Relaxed structures: K0.5Ag0.5NbO3/Ba0.5Pb0.5HfO3 on PrScO3(001)

Each layer is strained to the substrate's lattice, and an alloy is one ordered cell. In a superlattice, the layers' middles were held while the interfaces relaxed.

Bulk Ba0.5Pb0.5HfO3, strained in its (001) plane, started from a⁻a⁻c⁺ tilts (Ba0.5Pb0.5HfO3), relaxed in r2SCAN:
{"group": "P2_1/m", "cell": {"a": 5.708, "b": 8.482, "c": 5.708, "beta": 90.0}, "sites": [["Ba", "2e", 0.4907, 0.25, 0.0093], ["Hf", "2a", 0, 0, 0], ["Hf", "2d", 0.5, 0, 0.5], ["O", "2e", 0.0188, 0.75, 0.0351], ["O", "2e", 0.4645, 0.75, 0.4815], ["O", "4f", 0.213, 0.0237, 0.287], ["O", "4f", 0.2875, 0.0001, 0.7875], ["Pb", "2e", 0.0189, 0.75, 0.481]]}

A superlattice of the two layers (6 Ag, 5 Ba, 11 Hf, 7 K, 13 Nb, 72 O and 6 Pb atoms), relaxed in r2SCAN:
120
Lattice="5.708 0 0 0 5.708 0 0 -0.0692 49.0245" pbc="T T T"
Hf 5.697 5.657 0.022
O 1.48 1.451 0.116
O 4.27 1.458 0.108
O 4.274 4.226 0.08
O 1.515 4.271 0.133
O 5.689 0.108 2.135
Pb 5.514 2.681 2.126
O 2.98 2.823 2.112
Ba 2.832 5.668 2.099
O 4.57 1.703 4.218
Hf 2.834 2.839 4.234
O 4.047 4.52 4.232
Hf 5.705 5.675 4.245
O 1.682 1.179 4.252
O 1.225 4.064 4.264
O 5.656 0.088 6.361
Pb 5.588 2.729 6.358
O 3.004 2.812 6.358
Ba 2.835 5.677 6.357
O 1.174 1.656 8.428
O 1.673 4.501 8.446
O 4.035 1.157 8.518
Hf 2.854 2.829 8.482
O 4.534 4.001 8.535
Hf 0 5.683 8.482
Pb 0.097 2.823 10.602
O 2.716 2.823 10.602
O 0.057 5.677 10.602
Ba 2.867 5.677 10.602
O 4.534 1.644 12.669
Hf 2.854 2.816 12.723
O 4.035 4.488 12.687
Hf 0 5.67 12.723
O 1.673 1.144 12.759
O 1.174 3.989 12.776
O 2.992 2.81 14.843
Pb 5.611 2.81 14.843
Ba 2.841 5.664 14.843
O 5.651 5.664 14.843
O 4.038 1.122 16.997
O 1.206 1.594 16.95
Hf 2.838 2.802 16.963
O 4.558 3.948 16.953
O 1.678 4.468 16.951
Hf 5.701 5.663 16.961
O 2.961 2.833 19.09
Pb 5.553 2.922 19.09
O 5.679 5.538 19.089
Ba 2.835 5.661 19.102
O 1.646 1.14 21.155
O 4.523 1.626 21.202
Hf 2.795 2.796 21.202
O 1.172 3.983 21.225
O 4.095 4.397 21.231
Hf 5.698 5.666 21.206
Pb 5.469 2.826 23.143
O 5.701 -0.031 23.335
O 2.98 2.779 23.34
K 2.788 5.645 23.291
O 1.448 1.382 25.297
O 4.318 1.375 25.328
Nb 2.679 2.8 25.306
O 1.46 4.227 25.278
O 4.324 4.222 25.305
Nb 5.556 5.66 25.291
Ag 0.027 2.801 27.324
O 2.854 2.803 27.281
O 0.019 5.638 27.284
K 2.871 5.649 27.283
O 1.418 1.359 29.258
O 4.276 1.37 29.256
Nb 3.052 2.792 29.259
O 1.42 4.226 29.264
O 4.277 4.212 29.263
Nb 0.183 5.646 29.251
O 2.824 2.787 31.23
K 2.905 5.643 31.246
O 5.704 5.644 31.239
Ag 0.11 2.788 31.283
O 1.426 1.359 33.209
O 4.283 1.36 33.208
Nb 2.854 2.785 33.209
O 1.425 4.21 33.21
O 4.282 4.211 33.21
Nb 0 5.639 33.209
O 2.854 2.784 35.186
Ag 5.707 2.786 35.186
O 0 5.639 35.186
K 2.854 5.639 35.186
O 1.426 1.359 37.163
O 4.283 1.36 37.164
Nb 2.854 2.785 37.163
O 1.425 4.21 37.162
O 4.282 4.211 37.163
Nb 0 5.639 37.163
Ag 0.001 2.784 39.14
O 2.854 2.785 39.14
O 0 5.638 39.14
K 2.854 5.639 39.14
Nb 0 0.108 41.125
O 1.424 1.339 41.122
O 4.281 1.336 41.118
Nb 2.856 2.945 41.106
O 1.435 4.185 41.113
O 4.278 4.183 41.107
O 2.863 2.789 43.091
Ag 5.705 2.784 43.074
K 2.856 5.624 43.088
O 5.703 5.622 43.086
O 1.433 1.373 45.036
Nb 2.848 2.6 45.039
O 4.259 1.358 45.055
O 1.434 4.212 45.074
O 4.291 4.199 45.089
Nb 0.002 5.428 45.083
O 0.017 0.017 46.998
Ag 5.642 2.601 47.041
K 2.856 5.573 47.048
O 2.842 2.763 47.066
Nb 2.822 2.755 49.002
